Relaxed surfaces of O7N20Zr24 (P-31m)

Miller indices refer to the conventional cell with roughly a = 5.6 Å, c = 22.4 Å. A slab's termination, or an adsorbate's site, needn't be the most stable one. Unless it was free, the lattice is the bulk crystal's, which may come from another functional.

A (0001) slab (20 N, 7 O and 24 Zr atoms), relaxed in r2SCAN:
51
Lattice="5.6462 0 0 -2.8231 4.8897 0 0 0 35.3843" pbc="T T F"
O 1.886 0 7.477
O -0.943 1.633 7.477
O 1.88 3.257 7.477
Zr 3.769 0 8.428
Zr 0.938 1.625 8.428
Zr -1.885 3.264 8.428
N 0 0 9.712
N 2.823 1.63 9.72
N 0 3.26 9.72
Zr 1.874 0 11.106
Zr -0.937 1.623 11.106
Zr 1.886 3.267 11.106
N 3.775 0 12.422
N 0.936 1.621 12.422
N -1.887 3.269 12.422
Zr 2.823 1.63 13.706
Zr 0 3.26 13.706
Zr 0 0 13.771
N 1.868 0 15.056
N -0.934 1.618 15.056
N 1.889 3.272 15.056
Zr 3.675 0 16.338
Zr 0.986 1.707 16.338
Zr -1.837 3.182 16.338
O 0 0 17.692
N 2.823 1.63 17.692
N 0 3.26 17.692
Zr 1.971 0 19.046
Zr -0.986 1.707 19.046
Zr 1.837 3.182 19.046
N 3.778 0 20.328
N 0.934 1.618 20.328
N -1.889 3.272 20.328
Zr 0 0 21.614
Zr 2.823 1.63 21.678
Zr 0 3.26 21.678
N 1.871 0 22.963
N -0.936 1.621 22.963
N 1.887 3.269 22.963
Zr 3.772 0 24.278
Zr 0.937 1.623 24.278
Zr -1.886 3.267 24.278
N 0 0 25.672
N 2.823 1.63 25.664
N 0 3.26 25.664
Zr 1.877 0 26.956
Zr -0.938 1.625 26.956
Zr 1.885 3.264 26.956
O 3.76 0 27.907
O 0.943 1.633 27.907
O -1.88 3.257 27.907
